Relaxed structures from a DFT study of interstitial H near the interface of amorphous HfO2 on monolayer WSe2

They can include metastable forms and reference structures, such as a clean host or a free molecule. Learned potentials proposed many of the starting structures, and made any amorphous part.

A periodic cell (H9Hf50O104Se32W16, charge +1), relaxed in r2SCAN+rVV10:
211
Lattice="13.1978 0 0 0 11.4296 0 0 0 20.1295" pbc="T T T"
Se 6.987 3.53 1.538
Se 8.658 6.421 1.535
Se 2.026 0.666 1.627
Se 5.326 0.7 1.609
Se 8.671 0.677 1.554
Se 11.964 0.68 1.595
Se 0.395 3.53 1.587
Se 3.659 3.504 1.608
Se 10.335 3.528 1.553
Se 2.027 6.406 1.603
Se 5.297 6.4 1.561
Se 11.968 6.392 1.576
Se 0.396 9.255 1.598
Se 3.656 9.297 1.617
Se 7.016 9.285 1.57
Se 10.323 9.266 1.575
W 8.666 2.591 3.201
W 3.667 5.431 3.24
W 10.305 5.441 3.209
W 6.999 5.451 3.182
W 5.337 8.329 3.212
W 8.661 8.318 3.222
W 7.018 11.185 3.238
W 10.306 11.165 3.25
W 2.02 2.571 3.282
W 5.347 2.612 3.252
W 11.945 2.584 3.258
W 0.38 5.435 3.258
W 2.039 8.309 3.276
W 11.947 8.291 3.253
W 0.388 11.148 3.29
W 3.688 11.17 3.296
Se 5.347 6.404 4.832
Se 5.383 0.72 4.939
Se 8.661 0.709 4.902
Se 11.932 0.687 4.939
Se 0.371 3.546 4.939
Se 3.671 3.54 4.915
Se 7.042 3.567 4.852
Se 10.282 3.553 4.893
Se 2.022 6.39 4.91
Se 8.642 6.392 4.852
Se 11.922 6.386 4.92
Se 0.383 9.236 4.947
Se 3.712 9.245 4.935
Se 7 9.263 4.885
Se 10.295 9.254 4.916
Se 2.033 0.673 4.965
H 5.84 6.639 7.043
H 2.861 5.694 7.12
O 5.443 3.461 7.233
H 8.473 7.05 7.289
H 0.373 0.346 7.543
O 3.542 6.071 7.695
O 0.103 10.863 7.74
O 0.998 2.085 7.766
O 11.014 2.471 7.836
O 6.149 6.291 7.895
H 6.368 10.215 7.928
Hf 5.953 1.784 8.019
O 8.387 7.728 7.976
O 2.774 9.374 8.171
O 4.128 0.926 8.421
O 7.904 1.332 8.479
O 13.122 5.039 8.488
O 1.031 7.657 8.541
Hf 12.732 3.164 8.6
O 6.113 10.867 8.599
Hf 5 4.717 8.745
O 11.933 8.634 8.902
O 10.68 6.383 9.017
Hf 2.417 1.888 9.111
O 3.185 3.791 9.148
Hf 2.969 7.477 9.109
Hf 0.632 9.639 9.122
Hf 10.009 8.251 9.291
O 4.996 8.505 9.302
Hf 4.006 10.401 9.29
Hf 9.975 2.04 9.388
Hf 6.847 7.446 9.485
O 8.788 3.742 9.591
Hf 12.73 6.684 9.556
O 5.829 2.903 9.668
O 9.873 11.194 9.727
O 8.109 9.192 9.83
O 2.089 11.391 9.8
Hf 7.889 11.236 9.885
O 0.845 2.892 10.231
O 6.506 5.452 10.19
O 4.105 6.049 10.204
O 11.735 1.314 10.325
O 11.311 3.63 10.314
Hf 9.928 5.182 10.594
O 1.666 6.245 10.595
O 2.296 9.045 10.598
O 8.783 7.017 10.7
O 13.05 10.569 10.945
Hf 7.308 3.329 11.013
Hf 2.36 4.352 11.015
O 8.425 1.452 11.082
O 3.17 2.12 11.137
O 13.139 8.026 11.174
O 10.486 8.967 11.204
O 4.342 10.776 11.315
O 11.577 6.072 11.387
Hf 11.167 11.083 11.403
O 6.387 7.84 11.564
O 7.072 10.514 11.649
Hf 12.635 2.638 11.825
Hf 1.68 11.015 11.841
Hf 5.232 6.059 11.911
O 8.852 4.345 12.106
Hf 1.732 7.748 12.128
Hf 8.45 8.728 12.063
O 6.297 1.887 12.243
Hf 4.393 1.286 12.423
O 0.869 4.231 12.374
O 3.753 4.688 12.392
O 3.827 7.808 12.447
O 6.33 4.424 12.518
Hf 5.279 9.366 12.6
O 0.761 1.246 12.667
Hf 11.704 7.658 12.657
O 11.272 1.223 12.785
O 9.369 10.66 12.871
Hf 7.644 0.517 13.123
O 1.361 9.5 13.155
O 2.957 0.158 13.346
O 11.78 3.711 13.343
O 9.739 8.029 13.484
O 0.448 7.087 13.583
O 11.896 9.542 13.65
O 5.611 11.297 13.611
O 7.14 8.934 13.684
O 8.548 2.251 13.782
Hf 7.846 4.228 13.934
O 3.707 2.472 13.989
Hf 0.041 5.051 14.139
O 7.974 6.229 14.088
O 5.225 6.304 14.06
O 11.45 6.2 14.151
Hf 10.526 2.412 14.268
Hf 4.273 4.358 14.449
Hf 1.889 1.535 14.478
O 2.667 5.597 14.6
O 4.793 9 14.62
O 0.698 3.127 14.836
Hf 10.215 10.057 14.802
O 6.238 3.883 15.076
O 9.605 4.263 15.131
Hf 6.636 7.539 15.091
Hf 0.33 9.417 15.06
O 7.715 11.329 15.099
Hf 9.752 6.495 15.153
O 10.194 0.673 15.319
Hf 3.487 7.29 15.27
O 1.23 11.243 15.444
Hf 5.629 10.733 15.558
O 2.043 8.593 15.779
O 10.164 8.357 15.926
O 11.929 10.338 16.009
O 11.509 2.605 16.105
O 13.155 5.192 16.157
O 7.953 6.842 16.436
O 5.192 7.097 16.408
O 2.297 2.084 16.481
O 4.225 3.987 16.536
O 6.079 1.135 16.624
O 6.677 9.341 16.583
O 12.873 8.034 16.833
O 4.016 11.072 16.806
Hf 8.316 0.782 16.923
O 8.137 2.865 16.862
Hf 0.249 3.223 16.904
Hf 6.205 3.401 17.076
O 10.215 5.839 17.085
O 2.949 6.592 17.09
Hf 11.403 0.585 17.153
O 9.618 10.598 17.151
Hf 10.099 3.73 17.27
Hf 1.953 0.152 17.418
O 0.092 1.194 17.602
Hf 1.68 8.017 17.843
Hf 10.813 8.903 17.794
Hf 12.374 6.125 17.911
O 9.967 1.69 18
O 6.453 5.144 18.047
Hf 3.22 3.122 18.098
O 11.907 4.1 18.174
Hf 4.74 6.488 18.24
Hf 8.171 6.437 18.324
O 1.385 9.96 18.323
Hf 5.094 0.505 18.414
O 1.425 3.779 18.372
O 7.322 0.058 18.526
Hf 7.095 9.436 18.543
O 8.876 8.373 18.593
O 5.241 2.579 18.658
O 11.742 10.544 18.701
O 3.126 1.131 18.791
O 9.009 4.58 18.927
O 0.802 6.625 18.887
O 11.27 7.407 18.941
O 6.466 7.504 18.906
O 3.606 8.099 18.93
H 12.684 10.424 18.93
O 3.635 4.978 19.148
H 2.713 5.294 19.246
H 4.109 8.93 19.155
O 5.274 10.096 19.158
H 8.487 3.993 19.492

A periodic cell (H9Hf50O104Se32W16, net moment 1 μB), relaxed in r2SCAN+rVV10:
211
Lattice="13.1978 0 0 0 11.4296 0 0 0 20.1295" pbc="T T T"
Se 5.31 0.684 1.529
Se 6.951 3.497 1.549
Se 8.626 6.399 1.531
Se 2.008 0.622 1.643
Se 8.627 0.641 1.572
Se 11.933 0.655 1.589
Se 0.367 3.498 1.589
Se 3.633 3.467 1.616
Se 10.303 3.497 1.558
Se 2.002 6.367 1.605
Se 5.269 6.377 1.558
Se 11.938 6.357 1.582
Se 0.362 9.218 1.598
Se 10.296 9.239 1.575
Se 3.619 9.285 1.633
Se 6.987 9.269 1.579
W 8.638 2.563 3.207
W 3.65 5.405 3.242
W 6.97 5.438 3.182
W 10.268 5.412 3.212
W 5.302 8.3 3.212
W 8.643 8.29 3.224
W 6.922 11.192 3.246
W 1.986 2.537 3.282
W 5.315 2.518 3.255
W 11.915 2.552 3.261
W 0.355 5.402 3.262
W 1.993 8.269 3.275
W 11.915 8.26 3.255
W 0.337 11.107 3.289
W 10.291 11.131 3.251
W 3.741 11.184 3.288
Se 7.005 3.529 4.85
Se 5.322 6.383 4.838
Se 2.017 0.628 4.949
Se 8.621 0.675 4.9
Se 11.904 0.661 4.949
Se 0.343 3.511 4.943
Se 3.644 3.501 4.907
Se 10.251 3.524 4.894
Se 2 6.354 4.915
Se 8.61 6.369 4.859
Se 11.89 6.353 4.921
Se 0.35 9.201 4.948
Se 3.679 9.232 4.926
Se 6.966 9.241 4.883
Se 10.266 9.225 4.922
Se 5.385 0.715 5.036
H 2.928 5.792 7.025
H 5.867 6.623 7.036
O 5.411 3.481 7.239
H 8.465 7.088 7.274
H 0.379 0.347 7.527
O 3.539 6.091 7.716
O 1.004 2.09 7.777
O 11.013 2.48 7.845
O 0.102 10.873 7.753
O 6.159 6.293 7.903
H 6.372 10.246 7.897
Hf 5.959 1.784 7.968
O 8.385 7.746 7.982
O 2.768 9.383 8.192
O 4.141 0.936 8.436
O 7.904 1.341 8.491
O 13.118 5.043 8.511
Hf 12.734 3.165 8.604
O 1.026 7.665 8.553
O 6.119 10.866 8.601
Hf 5 4.718 8.751
O 11.93 8.645 8.914
O 10.678 6.392 9.027
Hf 2.424 1.894 9.116
Hf 2.965 7.481 9.118
Hf 0.633 9.648 9.128
O 3.182 3.797 9.164
Hf 10.006 8.259 9.296
O 4.99 8.509 9.319
Hf 4.013 10.41 9.296
Hf 9.969 2.046 9.389
Hf 6.844 7.455 9.487
O 8.786 3.748 9.596
Hf 12.726 6.692 9.566
O 5.844 2.921 9.654
O 9.866 11.201 9.732
O 8.108 9.2 9.846
O 2.093 11.399 9.811
Hf 7.88 11.245 9.89
O 0.845 2.895 10.239
O 6.502 5.472 10.203
O 4.092 6.052 10.217
O 11.735 1.317 10.323
O 11.305 3.632 10.326
Hf 9.923 5.186 10.6
O 1.657 6.253 10.608
O 2.283 9.056 10.619
O 8.78 7.023 10.706
Hf 7.298 3.327 11.009
Hf 2.358 4.361 11.019
O 13.045 10.574 10.952
O 8.42 1.456 11.092
O 3.169 2.125 11.148
O 13.131 8.03 11.189
O 10.482 8.974 11.212
O 4.345 10.779 11.322
O 11.571 6.075 11.397
Hf 11.161 11.089 11.404
O 6.383 7.847 11.575
O 7.065 10.521 11.659
Hf 12.632 2.643 11.827
Hf 1.675 11.014 11.846
Hf 5.229 6.065 11.915
O 8.848 4.352 12.111
Hf 1.726 7.753 12.14
Hf 8.444 8.734 12.069
O 6.29 1.888 12.248
Hf 4.388 1.286 12.43
O 0.864 4.237 12.379
O 3.749 4.692 12.399
O 6.323 4.425 12.519
O 3.821 7.814 12.46
Hf 5.277 9.37 12.613
O 0.755 1.248 12.672
Hf 11.696 7.661 12.666
O 11.264 1.23 12.782
O 9.363 10.664 12.879
Hf 7.638 0.519 13.133
O 1.353 9.504 13.166
O 11.776 3.714 13.348
O 2.951 0.157 13.351
O 9.731 8.03 13.489
O 0.44 7.093 13.596
O 5.606 11.3 13.628
O 7.139 8.938 13.695
O 11.889 9.541 13.662
O 8.541 2.254 13.787
Hf 7.839 4.231 13.934
O 3.701 2.473 13.996
Hf 0.035 5.053 14.144
O 7.966 6.232 14.098
O 5.222 6.306 14.069
O 11.442 6.201 14.157
Hf 10.52 2.415 14.27
Hf 1.882 1.533 14.484
Hf 4.268 4.36 14.453
O 2.661 5.6 14.601
O 4.792 9.002 14.633
O 0.693 3.128 14.838
Hf 10.207 10.058 14.811
O 6.231 3.878 15.076
O 9.597 4.263 15.133
Hf 6.634 7.544 15.107
Hf 0.323 9.412 15.072
O 7.712 11.336 15.11
Hf 9.745 6.494 15.161
O 10.201 0.674 15.313
Hf 3.486 7.29 15.276
O 1.222 11.244 15.45
Hf 5.624 10.735 15.579
O 2.045 8.595 15.781
O 10.158 8.355 15.933
O 11.923 10.335 16.019
O 11.502 2.608 16.106
O 13.15 5.191 16.159
O 7.95 6.837 16.448
O 5.187 7.097 16.417
O 2.289 2.086 16.484
O 4.217 3.988 16.538
O 6.074 1.134 16.643
O 6.678 9.341 16.595
O 12.874 8.031 16.827
O 4.007 11.077 16.814
Hf 8.306 0.781 16.939
O 8.131 2.864 16.863
Hf 0.244 3.221 16.907
Hf 6.198 3.402 17.079
O 10.216 5.834 17.085
O 2.943 6.588 17.091
O 9.613 10.6 17.143
Hf 11.399 0.586 17.153
Hf 10.092 3.73 17.274
Hf 1.955 0.152 17.423
O 0.085 1.195 17.603
Hf 1.677 8.015 17.846
Hf 10.802 8.904 17.8
Hf 12.37 6.121 17.914
O 9.961 1.688 18.001
O 6.446 5.143 18.048
Hf 3.213 3.126 18.106
O 11.901 4.097 18.175
Hf 8.161 6.436 18.343
Hf 4.732 6.485 18.251
O 1.38 9.959 18.317
Hf 5.091 0.511 18.446
O 1.417 3.785 18.37
O 7.317 0.053 18.539
O 8.869 8.373 18.592
Hf 7.082 9.434 18.568
O 5.231 2.591 18.656
O 11.725 10.549 18.705
O 3.118 1.137 18.795
O 9.004 4.577 18.926
O 0.796 6.625 18.885
O 11.267 7.406 18.936
O 6.458 7.499 18.91
O 3.595 8.095 18.928
H 12.658 10.435 18.964
O 5.254 10.082 19.138
O 3.63 4.974 19.153
H 4.095 8.925 19.167
H 2.713 5.292 19.281
H 8.507 3.998 19.522

A periodic cell (H9Hf50O104Se32W16, net moment 1 μB), relaxed in r2SCAN+rVV10:
211
Lattice="13.1978 0 0 0 11.4296 0 0 0 20.1295" pbc="T T T"
Se 8.566 0.594 1.547
Se 6.889 3.443 1.525
Se 5.203 6.313 1.548
Se 8.56 6.336 1.533
Se 1.907 0.585 1.587
Se 5.226 0.614 1.575
Se 11.854 0.597 1.579
Se 0.286 3.442 1.579
Se 3.557 3.421 1.589
Se 10.227 3.44 1.553
Se 1.927 6.306 1.591
Se 11.862 6.298 1.568
Se 0.289 9.162 1.578
Se 3.552 9.19 1.581
Se 6.92 9.194 1.558
Se 10.221 9.177 1.563
W 5.244 2.518 3.235
W 8.555 2.504 3.202
W 0.28 5.347 3.249
W 3.569 5.337 3.231
W 10.202 5.348 3.21
W 6.897 5.367 3.171
W 5.238 8.243 3.195
W 8.556 8.234 3.218
W 11.845 8.2 3.24
W 3.563 11.069 3.239
W 6.907 11.095 3.224
W 10.21 11.074 3.233
W 1.923 2.483 3.262
W 11.834 2.495 3.255
W 1.936 8.216 3.253
W 0.282 11.061 3.267
Se 6.923 3.469 4.845
Se 5.245 6.317 4.822
Se 8.536 6.306 4.85
Se 1.934 0.58 4.933
Se 5.254 0.615 4.883
Se 8.535 0.622 4.89
Se 11.832 0.594 4.93
Se 3.573 3.445 4.912
Se 0.275 3.453 4.926
Se 10.178 3.463 4.899
Se 1.927 6.301 4.903
Se 11.825 6.298 4.914
Se 0.285 9.15 4.928
Se 3.603 9.163 4.905
Se 6.891 9.173 4.88
Se 10.195 9.168 4.905
H 6.904 1.421 6.212
H 5.782 6.744 7.058
O 5.415 3.47 7.257
H 2.788 5.707 7.266
H 8.538 7.031 7.337
H 0.419 0.398 7.54
O 3.541 6.131 7.7
O 0.183 10.895 7.689
O 1 2.125 7.766
O 11.046 2.527 7.835
O 6.139 6.368 7.875
Hf 6.037 1.748 8.046
O 8.451 7.734 7.995
O 2.878 9.422 8.187
O 4.079 0.997 8.261
O 8.052 1.402 8.528
O 13.162 5.089 8.476
Hf 12.752 3.213 8.628
O 1.09 7.717 8.55
Hf 5.037 4.737 8.722
O 11.985 8.68 8.913
O 6.091 11.178 8.928
O 10.736 6.424 9.042
Hf 2.458 1.928 9.076
O 3.209 3.837 9.142
Hf 3.039 7.564 9.131
Hf 0.699 9.697 9.107
Hf 10.059 8.29 9.318
O 5.049 8.56 9.344
Hf 4.13 10.526 9.273
Hf 9.99 2.043 9.367
Hf 6.872 7.513 9.473
O 8.843 3.775 9.615
Hf 12.789 6.731 9.567
O 5.896 2.982 9.682
O 9.928 11.227 9.734
O 2.144 0.003 9.784
O 8.159 9.221 9.851
Hf 7.864 11.256 9.892
O 0.894 2.955 10.24
O 6.538 5.547 10.168
O 4.102 6.062 10.229
O 11.802 1.362 10.302
O 11.37 3.679 10.333
Hf 9.976 5.214 10.614
O 1.666 6.279 10.613
O 2.292 9.074 10.624
O 8.844 7.054 10.736
O 13.107 10.608 10.925
Hf 7.362 3.329 11.014
Hf 2.407 4.404 11.001
O 8.444 1.464 11.133
O 3.228 2.127 11.112
O 13.157 8.059 11.204
O 10.534 8.998 11.227
O 4.316 10.797 11.346
O 11.629 6.094 11.412
Hf 11.213 11.125 11.365
O 6.426 7.871 11.58
O 7.098 10.518 11.689
Hf 12.684 2.679 11.819
Hf 1.753 11.032 11.823
Hf 5.277 6.085 11.888
O 8.923 4.355 12.133
Hf 1.751 7.776 12.139
Hf 8.481 8.762 12.071
O 6.323 1.926 12.284
Hf 4.421 1.317 12.43
O 0.921 4.271 12.393
O 3.811 4.689 12.392
O 6.398 4.468 12.492
O 3.852 7.83 12.453
Hf 5.306 9.392 12.592
O 0.806 1.274 12.66
Hf 11.73 7.683 12.666
O 11.302 1.26 12.763
O 9.402 10.684 12.884
Hf 7.675 0.542 13.125
O 1.398 9.537 13.165
O 2.99 0.186 13.365
O 11.828 3.734 13.361
O 9.771 8.068 13.511
O 0.471 7.145 13.627
O 5.638 11.319 13.618
O 7.173 8.953 13.707
O 11.932 9.566 13.664
O 8.582 2.268 13.817
Hf 7.879 4.244 13.927
O 3.719 2.498 13.997
Hf 0.082 5.078 14.144
O 8.012 6.246 14.089
O 5.255 6.319 14.056
O 11.479 6.22 14.166
Hf 10.565 2.423 14.257
Hf 4.288 4.384 14.438
Hf 1.906 1.548 14.47
O 2.683 5.627 14.581
O 4.818 9.019 14.618
Hf 10.25 10.057 14.787
O 0.734 3.156 14.851
O 6.254 3.893 15.062
O 9.637 4.282 15.148
Hf 6.661 7.546 15.077
Hf 0.361 9.422 15.051
O 7.739 11.349 15.115
Hf 9.782 6.511 15.158
O 10.244 0.674 15.311
Hf 3.514 7.317 15.254
O 1.242 11.26 15.447
Hf 5.659 10.745 15.55
O 2.082 8.622 15.787
O 10.18 8.369 15.943
O 11.953 10.324 16.035
O 11.537 2.614 16.107
O 13.183 5.207 16.17
O 7.968 6.846 16.435
O 5.209 7.115 16.399
O 2.318 2.09 16.49
O 4.24 4.009 16.54
O 6.094 1.151 16.625
O 6.7 9.344 16.579
O 12.908 8.029 16.836
O 4.039 11.081 16.803
Hf 8.338 0.791 16.93
O 8.155 2.876 16.871
Hf 0.27 3.236 16.907
Hf 11.427 0.593 17.146
Hf 6.215 3.395 17.055
O 10.229 5.86 17.106
O 2.964 6.594 17.071
O 9.639 10.618 17.177
Hf 10.121 3.742 17.26
Hf 1.97 0.156 17.412
O 0.113 1.201 17.609
Hf 1.703 8.02 17.835
Hf 10.834 8.922 17.796
Hf 12.394 6.142 17.914
O 9.993 1.704 17.998
O 6.472 5.137 18.04
Hf 3.236 3.122 18.097
O 11.924 4.116 18.177
Hf 4.755 6.474 18.215
Hf 8.186 6.433 18.315
O 1.413 9.963 18.331
Hf 5.107 0.504 18.41
O 1.441 3.772 18.392
O 7.329 0.055 18.522
Hf 7.106 9.429 18.529
O 8.889 8.371 18.601
O 5.254 2.581 18.653
O 11.767 10.56 18.714
O 3.141 1.128 18.797
O 9.026 4.579 18.928
O 0.829 6.627 18.889
O 6.475 7.496 18.901
O 3.634 8.089 18.915
H 12.712 10.432 18.924
O 11.309 7.438 18.953
O 3.641 4.98 19.149
H 4.143 8.92 19.133
H 2.718 5.295 19.231
O 5.285 10.089 19.152
H 8.482 3.979 19.455

A periodic cell (H9Hf50O104Se32W16, net moment 1 μB), relaxed in r2SCAN+rVV10:
211
Lattice="13.1978 0 0 0 11.4296 0 0 0 20.1295" pbc="T T T"
Se 6.985 3.523 1.543
Se 5.291 6.368 1.532
Se 2.028 0.657 1.629
Se 5.337 0.684 1.623
Se 8.659 0.663 1.572
Se 11.957 0.671 1.597
Se 0.394 3.517 1.585
Se 3.66 3.483 1.606
Se 10.331 3.522 1.556
Se 2.023 6.39 1.592
Se 8.656 6.426 1.552
Se 11.962 6.381 1.572
Se 0.386 9.249 1.588
Se 3.633 9.296 1.586
Se 7.014 9.275 1.592
Se 10.306 9.257 1.591
W 5.3 8.301 3.148
W 8.662 2.591 3.205
W 3.666 5.415 3.229
W 6.995 5.448 3.185
W 10.305 5.435 3.215
W 11.952 8.28 3.248
W 2.021 2.562 3.282
W 5.347 2.601 3.259
W 11.944 2.575 3.26
W 0.378 5.425 3.251
W 2.032 8.3 3.259
W 8.652 8.321 3.262
W 0.385 11.137 3.288
W 3.692 11.154 3.295
W 7.022 11.163 3.274
W 10.307 11.16 3.26
Se 5.339 6.412 4.815
Se 5.373 0.711 4.95
Se 8.668 0.719 4.912
Se 11.939 0.681 4.945
Se 0.373 3.539 4.937
Se 3.672 3.534 4.919
Se 10.284 3.547 4.896
Se 7.034 3.566 4.861
Se 2.024 6.381 4.898
Se 8.64 6.373 4.865
Se 11.928 6.377 4.92
Se 0.39 9.224 4.942
Se 3.719 9.222 4.914
Se 10.319 9.245 4.923
Se 2.034 0.659 4.962
Se 7.072 9.299 5.03
H 8.083 9.907 6.095
H 5.8 6.675 7.047
H 2.803 5.685 7.2
O 5.451 3.433 7.26
H 8.497 6.997 7.33
H 0.371 0.361 7.538
O 3.529 6.086 7.697
O 0.131 10.863 7.708
O 0.948 2.087 7.764
O 10.987 2.499 7.822
O 6.124 6.312 7.886
O 8.402 7.703 7.986
Hf 5.964 1.722 8.086
O 2.828 9.385 8.182
O 4.026 0.963 8.272
O 7.971 1.353 8.448
O 13.109 5.045 8.483
O 1.048 7.674 8.543
Hf 12.696 3.17 8.62
Hf 4.996 4.705 8.722
O 11.942 8.642 8.905
O 6.034 11.131 8.924
O 10.687 6.391 9.025
Hf 2.398 1.891 9.08
O 3.172 3.798 9.133
Hf 2.997 7.523 9.115
Hf 0.656 9.655 9.11
Hf 10.015 8.258 9.302
O 5.012 8.523 9.332
Hf 4.077 10.479 9.277
Hf 9.93 2.014 9.35
Hf 6.834 7.472 9.475
O 8.777 3.742 9.597
Hf 12.742 6.695 9.557
O 5.811 2.895 9.7
O 9.873 11.204 9.71
O 8.111 9.189 9.836
O 2.097 11.398 9.793
Hf 7.811 11.218 9.87
O 0.844 2.918 10.233
O 6.496 5.469 10.176
O 4.082 6.042 10.213
O 11.752 1.334 10.276
O 11.307 3.642 10.324
Hf 9.926 5.182 10.594
O 1.639 6.242 10.603
O 2.261 9.039 10.615
O 8.794 7.023 10.718
O 13.056 10.576 10.927
Hf 7.303 3.322 11.014
Hf 2.362 4.362 10.999
O 8.382 1.444 11.083
O 3.179 2.106 11.115
O 13.125 8.026 11.191
O 10.491 8.972 11.211
O 4.283 10.763 11.345
Hf 11.162 11.101 11.344
O 11.575 6.068 11.395
O 6.39 7.835 11.575
O 7.065 10.491 11.677
Hf 12.638 2.644 11.81
Hf 1.701 11 11.829
Hf 5.231 6.059 11.894
O 8.859 4.336 12.113
Hf 1.723 7.74 12.13
Hf 8.447 8.736 12.063
O 6.286 1.903 12.287
Hf 4.384 1.284 12.421
O 0.878 4.233 12.383
O 3.758 4.676 12.388
O 3.821 7.801 12.449
O 6.336 4.436 12.515
Hf 5.274 9.363 12.594
O 0.76 1.243 12.658
O 11.258 1.234 12.744
Hf 11.698 7.654 12.656
O 9.371 10.661 12.87
Hf 7.638 0.516 13.116
O 1.363 9.498 13.162
O 11.784 3.707 13.344
O 2.949 0.16 13.357
O 9.737 8.041 13.498
O 0.443 7.09 13.601
O 5.604 11.29 13.612
O 7.143 8.929 13.698
O 11.905 9.524 13.67
O 8.556 2.244 13.792
Hf 7.849 4.22 13.928
O 3.691 2.471 13.987
Hf 0.038 5.046 14.134
O 7.979 6.221 14.09
O 5.225 6.3 14.061
O 11.443 6.193 14.153
Hf 10.531 2.398 14.252
Hf 4.274 4.353 14.433
Hf 1.875 1.528 14.467
O 2.671 5.59 14.599
O 4.793 8.993 14.621
O 0.692 3.125 14.841
Hf 10.223 10.035 14.783
O 6.237 3.874 15.072
O 9.606 4.256 15.137
Hf 6.635 7.528 15.082
Hf 0.333 9.4 15.06
O 7.709 11.336 15.101
Hf 9.751 6.49 15.154
O 10.22 0.653 15.3
Hf 3.492 7.284 15.265
O 1.217 11.238 15.446
Hf 5.631 10.726 15.552
O 2.054 8.59 15.782
O 10.159 8.347 15.934
O 11.925 10.307 16.033
O 11.506 2.596 16.102
O 13.153 5.186 16.158
O 7.948 6.835 16.435
O 5.192 7.098 16.41
O 2.29 2.075 16.48
O 4.222 3.978 16.531
O 6.071 1.132 16.624
O 6.679 9.34 16.587
O 12.887 8.015 16.828
O 4.014 11.062 16.805
Hf 8.31 0.776 16.923
O 8.132 2.86 16.867
Hf 0.244 3.217 16.902
Hf 11.401 0.577 17.142
Hf 6.198 3.392 17.069
O 10.208 5.836 17.093
O 2.95 6.582 17.088
O 9.609 10.599 17.16
Hf 10.096 3.724 17.261
Hf 1.949 0.144 17.41
O 0.087 1.186 17.603
Hf 1.682 8.007 17.838
Hf 10.813 8.907 17.789
Hf 12.374 6.122 17.907
O 9.966 1.684 17.992
O 6.451 5.135 18.046
Hf 3.216 3.112 18.09
O 11.902 4.096 18.171
Hf 4.742 6.478 18.236
Hf 8.172 6.431 18.319
O 1.387 9.951 18.32
Hf 5.089 0.496 18.409
O 1.422 3.769 18.373
O 7.315 0.057 18.526
Hf 7.099 9.432 18.541
O 8.878 8.366 18.594
O 5.236 2.571 18.656
O 11.733 10.549 18.711
O 3.122 1.121 18.788
O 9.008 4.573 18.928
O 0.803 6.615 18.885
O 11.28 7.413 18.937
O 6.468 7.499 18.905
O 3.611 8.091 18.927
H 12.673 10.43 18.941
O 3.63 4.968 19.143
H 4.116 8.921 19.149
H 2.708 5.284 19.234
O 5.277 10.089 19.161
H 8.477 3.985 19.483
